Relaxed structures from a DFT study of these cases, among others:
- the reaction AlI2* + F* + HI(g) → AlI3* + HF(g) at a top Al atom (originally bonded to 3 O and 3 F) on fluorinated α-Al2O3(0001), with 15.3 F per nm²
- the reaction AlI3* → Al vacancy + AlI3(g) at a top Al atom (originally bonded to 3 O and 3 F) on fluorinated α-Al2O3(0001), with 15.3 F per nm²
- the reaction Al* + 3 F* → Al vacancy + AlF3(g) at a top Al atom (originally bonded to 3 O and 3 F) on fluorinated α-Al2O3(0001), with 15.3 F per nm²
- the reaction Al* + 3 F* + 3 HI(g) → Al vacancy + AlI3(g) + 3 HF(g) at a top Al atom (originally bonded to 3 O and 3 F) on fluorinated α-Al2O3(0001), with 15.3 F per nm²
- gaseous AlI3
- the reaction AlI2* + F* + SiI4(g) → AlI3* + SiFI3(g) at a top Al atom (originally bonded to 3 O and 3 F) on fluorinated α-Al2O3(0001), with 15.3 F per nm²
- the reaction Al* + 3 F* + 3 SiI4(g) → Al vacancy + AlI3(g) + 3 SiFI3(g) at a top Al atom (originally bonded to 3 O and 3 F) on fluorinated α-Al2O3(0001), with 15.3 F per nm²
- a top Al atom (originally bonded to 3 O and 3 F) carrying 2 I (the surface has 2 F fewer) on fluorinated α-Al2O3(0001), with 15.3 F per nm²

They can include metastable forms and reference structures, such as a clean host or a free molecule. Learned potentials proposed many of the starting structures, and made any amorphous part.

A slab (42 Al, 39 F, 3 I and 42 O atoms), relaxed in r2SCAN+rVV10 with the first 28 atoms held:
126
Lattice="12.5758 0 0 -6.2879 10.891 0 0 0 25" pbc="T T F"
F 10.91 0.639 6
F 1.387 1.123 6.001
F 3.873 1.349 6.001
F 6.419 2.195 6.001
F 9.472 2.679 6
F -0.618 2.905 6
F 1.928 3.751 6
F 4.981 4.235 6
F 7.466 4.461 6
F -2.563 5.307 6
F 0.489 5.791 6
F 2.975 6.017 6
F 5.521 6.863 6
F -4.002 7.347 6
F -1.516 7.573 6
F 1.03 8.419 6.001
F 4.082 8.903 6
F 6.568 9.129 6
F -3.462 9.975 6
F -0.409 10.459 6
F 2.077 10.684 6
Al 5.391 1.038 6.824
Al 0.899 2.593 6.824
Al 8.984 4.149 6.824
Al 4.492 5.705 6.824
Al 0.001 7.261 6.824
Al -4.491 8.817 6.824
Al 3.594 10.373 6.824
Al 6.288 3.631 7.144
Al 1.796 5.182 7.146
Al -2.694 6.74 7.145
Al 2.674 0.514 7.158
Al 10.797 2.059 7.162
Al 5.396 8.323 7.165
Al 0.9 9.854 7.152
O 9.578 0.928 8.042
O 2.309 2.135 8.043
O 6.983 7.828 8.04
O 4.281 0.078 8.069
O 6.77 0.551 8.067
O -0.199 1.634 8.081
O 5.12 2.485 8.061
O 7.864 3.193 8.059
O 10.369 3.667 8.068
O 0.627 4.048 8.061
O 3.381 4.761 8.072
O 5.874 5.223 8.064
O 8.712 5.587 8.067
O -1.113 6.297 8.074
O 1.384 6.773 8.074
O 4.21 7.157 8.084
O -3.092 8.322 8.063
O -0.276 8.702 8.075
O 2.479 9.403 8.086
O 4.97 9.888 8.104
O -4.764 10.253 8.073
Al 8.078 1.558 8.864
Al 3.601 3.125 8.868
Al -0.892 4.657 8.874
Al 7.188 6.218 8.864
Al 2.68 7.771 8.875
Al -1.801 9.336 8.876
Al 0.012 0.013 9.119
Al 5.396 1.04 9.407
Al 0.916 2.582 9.404
Al 8.969 4.159 9.407
Al 4.488 5.708 9.421
Al -0.013 7.255 9.434
Al -4.486 8.806 9.385
Al 3.604 10.386 9.429
O 8.338 0.112 10.236
O 11.133 0.511 10.208
O 1.162 1.011 10.218
O 3.891 1.687 10.223
O 6.687 2.039 10.236
O 9.162 2.532 10.214
O -0.611 3.21 10.222
O 2.213 3.614 10.236
O 4.698 4.079 10.24
O 7.447 4.778 10.231
O 5.783 6.711 10.236
O 8.298 7.165 10.238
O 1.305 8.267 10.249
O 6.631 9.414 10.188
O -3.196 9.809 10.22
O -2.292 5.111 10.27
O 0.21 5.624 10.254
O 2.994 6.364 10.288
O -1.526 7.882 10.261
O -0.721 10.31 10.265
O 3.844 8.759 10.361
Al 2.667 0.567 10.988
Al 10.739 2.026 10.988
Al 5.517 8.388 10.993
Al 6.272 3.622 11.151
Al 1.798 5.189 11.166
Al -2.701 6.711 11.173
Al 0.862 9.874 11.164
Al 8.076 1.558 11.468
Al 3.573 3.106 11.477
Al -0.886 4.615 11.48
Al 7.173 6.209 11.459
Al 2.669 7.805 11.493
Al -1.857 9.333 11.482
F 7.041 0.422 12.316
F 9.621 1.254 12.255
F 2.517 1.914 12.264
F 5.089 2.783 12.304
F 7.593 3.03 12.299
F -1.736 3.301 12.322
F 0.639 4.341 12.312
F 3.107 4.575 12.324
F 6.126 5.065 12.285
F 8.669 5.897 12.318
F -1.412 6.059 12.338
F 1.654 6.629 12.317
F 6.627 7.695 12.266
F -2.848 8.143 12.316
F -0.339 9.071 12.331
F 2.164 9.274 12.31
F -2.567 10.732 12.321
F 4.103 7.555 12.624
I 5.61 10.293 13.556
Al 4.505 8.13 14.405
I 6.061 6.512 15.445
I 2.339 8.412 15.559

A slab (42 Al, 39 F, 3 I and 42 O atoms), relaxed in r2SCAN+rVV10 with the first 28 atoms held:
126
Lattice="12.5758 0 0 -6.2879 10.891 0 0 0 25" pbc="T T F"
F 10.91 0.639 6
F 1.387 1.123 6.001
F 3.873 1.349 6.001
F 6.419 2.195 6.001
F 9.472 2.679 6
F -0.618 2.905 6
F 1.928 3.751 6
F 4.981 4.235 6
F 7.466 4.461 6
F -2.563 5.307 6
F 0.489 5.791 6
F 2.975 6.017 6
F 5.521 6.863 6
F -4.002 7.347 6
F -1.516 7.573 6
F 1.03 8.419 6.001
F 4.082 8.903 6
F 6.568 9.129 6
F -3.462 9.975 6
F -0.409 10.459 6
F 2.077 10.684 6
Al 5.391 1.038 6.824
Al 0.899 2.593 6.824
Al 8.984 4.149 6.824
Al 4.492 5.705 6.824
Al 0.001 7.261 6.824
Al -4.491 8.817 6.824
Al 3.594 10.373 6.824
Al 6.287 3.629 7.146
Al 1.798 5.184 7.149
Al -2.69 6.741 7.147
Al 0.896 9.855 7.144
Al 2.673 0.511 7.165
Al 10.8 2.059 7.161
Al 5.396 8.323 7.159
O 9.572 0.935 8.043
O 2.309 2.132 8.044
O 4.277 0.074 8.072
O 6.764 0.553 8.067
O -0.2 1.634 8.082
O 5.119 2.484 8.064
O 7.866 3.195 8.061
O 10.372 3.665 8.07
O 0.632 4.047 8.062
O 3.387 4.757 8.072
O 5.879 5.224 8.074
O 8.719 5.585 8.071
O -1.107 6.294 8.073
O 1.392 6.779 8.073
O 4.224 7.152 8.082
O 6.98 7.823 8.05
O -3.097 8.317 8.068
O -0.278 8.702 8.072
O 2.463 9.415 8.053
O 4.976 9.899 8.086
O -4.772 10.243 8.087
Al 8.063 1.562 8.869
Al 3.601 3.119 8.874
Al -0.884 4.656 8.876
Al 7.201 6.211 8.867
Al 2.689 7.796 8.865
Al -1.802 9.329 8.878
Al 0.005 0.006 9.127
Al 5.39 1.033 9.414
Al 0.924 2.576 9.406
Al 8.986 4.148 9.409
Al 4.495 5.697 9.423
Al 0.001 7.255 9.435
Al -4.498 8.801 9.404
Al 3.581 10.421 9.386
O 8.332 0.115 10.232
O 11.127 0.497 10.207
O 1.161 0.999 10.212
O 3.886 1.677 10.232
O 6.691 2.033 10.239
O 9.173 2.525 10.223
O -0.597 3.204 10.228
O 2.223 3.613 10.237
O 4.713 4.074 10.246
O 7.46 4.766 10.233
O 3.772 8.78 10.193
O 6.594 9.369 10.223
O -3.207 9.804 10.235
O -2.271 5.105 10.263
O 0.23 5.626 10.26
O 3.011 6.365 10.277
O 5.813 6.701 10.283
O 8.3 7.158 10.261
O -1.52 7.88 10.253
O 1.299 8.262 10.261
O -0.72 10.305 10.268
Al 5.377 8.354 10.896
Al 2.648 0.558 11.025
Al 10.756 2.017 10.995
Al 6.283 3.607 11.16
Al 1.828 5.2 11.173
Al -2.67 6.702 11.164
Al 0.87 9.86 11.169
Al 8.097 1.542 11.474
Al 3.583 3.098 11.479
Al -0.861 4.61 11.483
Al 7.217 6.173 11.471
Al 2.717 7.823 11.48
Al -1.85 9.335 11.483
F 7.058 0.41 12.321
F 9.652 1.226 12.261
F 2.524 1.921 12.274
F 5.101 2.775 12.308
F 7.61 3.012 12.305
F -1.719 3.298 12.325
F 0.663 4.359 12.321
F 3.132 4.569 12.322
F 6.166 5.048 12.312
F 8.725 5.837 12.301
F -1.382 6.062 12.331
F 1.756 6.642 12.349
F 4.349 7.771 12.261
F -2.844 8.131 12.292
F -0.333 9.062 12.334
F 2.194 9.271 12.315
F -2.544 10.733 12.33
F 6.816 7.587 12.55
I 6.301 10.618 13.513
Al 6.741 8.241 14.337
I 4.852 7.077 15.444
I -3.662 7.934 15.477

A slab (42 Al, 39 F, 3 I and 42 O atoms), relaxed in r2SCAN+rVV10 with the first 28 atoms held:
126
Lattice="12.5758 0 0 -6.2879 10.891 0 0 0 25" pbc="T T F"
F 10.91 0.639 6
F 1.387 1.123 6.001
F 3.873 1.349 6.001
F 6.419 2.195 6.001
F 9.472 2.679 6
F -0.618 2.905 6
F 1.928 3.751 6
F 4.981 4.235 6
F 7.466 4.461 6
F -2.563 5.307 6
F 0.489 5.791 6
F 2.975 6.017 6
F 5.521 6.863 6
F -4.002 7.347 6
F -1.516 7.573 6
F 1.03 8.419 6.001
F 4.082 8.903 6
F 6.568 9.129 6
F -3.462 9.975 6
F -0.409 10.459 6
F 2.077 10.684 6
Al 5.391 1.038 6.824
Al 0.899 2.593 6.824
Al 8.984 4.149 6.824
Al 4.492 5.705 6.824
Al 0.001 7.261 6.824
Al -4.491 8.817 6.824
Al 3.594 10.373 6.824
Al 6.287 3.629 7.146
Al 1.798 5.184 7.149
Al -2.69 6.741 7.147
Al 0.896 9.855 7.144
Al 2.673 0.511 7.165
Al 10.8 2.059 7.161
Al 5.396 8.323 7.159
O 9.572 0.935 8.043
O 2.309 2.132 8.044
O 4.277 0.074 8.072
O 6.764 0.553 8.067
O -0.2 1.634 8.082
O 5.119 2.484 8.064
O 7.866 3.195 8.062
O 10.373 3.665 8.07
O 0.632 4.047 8.062
O 3.387 4.757 8.072
O 5.88 5.224 8.074
O 8.719 5.585 8.072
O -1.107 6.294 8.074
O 1.392 6.779 8.073
O 4.224 7.151 8.082
O 6.98 7.822 8.051
O -3.097 8.318 8.069
O -0.278 8.702 8.072
O 2.463 9.415 8.052
O 4.976 9.899 8.085
O -4.772 10.242 8.087
Al 8.063 1.562 8.869
Al 3.601 3.119 8.874
Al -0.884 4.656 8.876
Al 7.201 6.211 8.868
Al 2.689 7.797 8.864
Al -1.802 9.329 8.879
Al 0.006 0.006 9.127
Al 5.39 1.033 9.415
Al 0.925 2.576 9.406
Al 8.986 4.148 9.409
Al 4.495 5.695 9.422
Al 0.001 7.255 9.435
Al -4.498 8.801 9.405
Al 3.581 10.422 9.385
O 8.333 0.115 10.232
O 11.128 0.497 10.208
O 1.161 1 10.212
O 3.885 1.676 10.232
O 6.692 2.033 10.239
O 9.174 2.525 10.224
O -0.596 3.204 10.229
O 2.224 3.613 10.237
O 4.713 4.074 10.246
O 7.46 4.766 10.234
O 3.771 8.781 10.19
O 6.594 9.369 10.223
O -3.208 9.804 10.237
O -2.27 5.105 10.263
O 0.231 5.626 10.261
O 3.012 6.365 10.278
O 5.813 6.7 10.282
O 8.3 7.158 10.262
O -1.52 7.88 10.253
O 1.299 8.262 10.261
O -0.72 10.304 10.268
Al 5.376 8.352 10.888
Al 2.646 0.557 11.03
Al 10.757 2.016 10.996
Al 6.284 3.606 11.16
Al 1.828 5.2 11.174
Al -2.67 6.702 11.164
Al 0.87 9.86 11.168
Al 8.098 1.542 11.475
Al 3.584 3.098 11.479
Al -0.86 4.61 11.483
Al 7.217 6.173 11.472
Al 2.718 7.824 11.48
Al -1.849 9.336 11.484
F 7.058 0.41 12.321
F 9.653 1.225 12.261
F 2.526 1.924 12.276
F 5.102 2.775 12.308
F 7.611 3.012 12.305
F -1.719 3.298 12.325
F 0.664 4.359 12.321
F 3.133 4.569 12.322
F 6.167 5.048 12.313
F 8.727 5.836 12.301
F -1.381 6.062 12.331
F 1.758 6.642 12.349
F 4.352 7.778 12.258
F -2.843 8.131 12.293
F -0.332 9.062 12.333
F 2.195 9.272 12.314
F -2.538 10.735 12.331
F 6.817 7.584 12.554
I 6.364 10.632 13.51
Al 6.751 8.245 14.336
I 4.834 7.132 15.448
I -3.661 7.884 15.476

A molecule (2 Al and 6 I atoms), relaxed in r2SCAN+rVV10:
8
pbc="F F F"
Al -1.451 0.04 0.998
I -0.002 2.008 -0.068
I -0.692 -0.386 3.309
I -3.843 0.412 0.509
Al 1.411 -0.027 -1.055
I -0.488 -1.848 -0.62
I 1.723 0.281 -3.486
I 3.343 -0.481 0.413
